Relaxed point defects in Te3Sr4BiLi (Pbcm)

Each is one defect in a periodic cell, named by the atoms that it adds and removes. Nearby atoms may have rearranged, and its site needn't be the most stable one. Unless it was free, the lattice is the bulk crystal's, which may come from another functional.

One Te vacancy (Bi8Li8Sr32Te23), relaxed in r2SCAN+rVV10:
71
Lattice="9.4897 -8.2388 0 9.4897 8.2388 0 18.9794 0 15.9475" pbc="T T T"
Te 10.749 -6.179 0
Te 8.239 -2.05 0.003
Te 13.118 -2.078 -0.001
Te 3.628 -2.041 0.001
Te 10.732 2.06 0
Te 15.361 2.06 0
Sr 8.218 0.778 1.837
Sr 15.395 -3.587 1.875
Sr 10.704 -3.366 1.871
Sr 13.083 0.604 1.922
Sr 3.646 0.657 1.893
Sr 17.764 0.746 1.869
Sr 15.385 4.733 1.925
Sr 10.715 4.873 1.865
Li 17.812 -2.032 3.946
Li 10.653 2.085 3.947
Te 13.033 -4.863 3.978
Bi 17.784 -4.777 3.969
Li 8.317 -2.025 3.958
Te 15.437 -0.766 3.965
Te 5.948 -0.739 3.983
Bi 20.186 -0.651 3.962
Bi 10.668 -0.648 3.968
Li 20.151 2.087 3.965
Te 13.028 3.373 3.982
Bi 17.788 3.467 3.982
Sr 15.389 -3.501 6.039
Sr 13.078 0.614 6.04
Sr 22.567 0.616 6.046
Sr 15.39 4.736 6.05
Sr 20.194 -3.371 6.089
Sr 8.279 0.748 6.093
Sr 17.766 0.742 6.088
Sr 20.187 4.872 6.095
Te 20.226 -6.179 7.974
Te 13.103 -2.059 7.972
Te 17.734 -2.063 7.969
Te 22.592 -2.06 7.975
Te 15.365 2.06 7.974
Te 20.22 2.06 7.974
Te 24.855 2.06 7.974
Te 17.734 6.182 7.979
Sr 17.768 -4.867 9.854
Sr 22.567 -4.733 9.908
Sr 20.187 -0.752 9.853
Sr 29.683 -0.748 9.858
Sr 15.39 -0.617 9.898
Sr 24.878 -0.618 9.909
Sr 17.766 3.377 9.859
Sr 22.567 3.503 9.902
Bi 20.158 -3.471 11.979
Te 24.927 -3.353 11.982
Li 17.807 -2.095 11.989
Li 27.301 -2.087 12.002
Bi 17.788 0.653 11.966
Te 22.522 0.744 11.97
Bi 27.274 0.657 11.978
Te 32.007 0.747 11.965
Li 20.151 2.033 11.983
Li 29.633 2.034 12.001
Bi 20.186 4.77 11.986
Te 24.927 4.859 11.965
Sr 22.573 -4.724 14.026
Sr 34.364 -0.614 14.022
Sr 27.253 -4.865 14.078
Sr 20.194 -0.753 14.077
Sr 29.695 -0.754 14.083
Sr 24.885 -0.532 14.073
Sr 27.197 3.341 14.111
Sr 22.626 3.462 14.054
Te 27.218 6.17 15.945
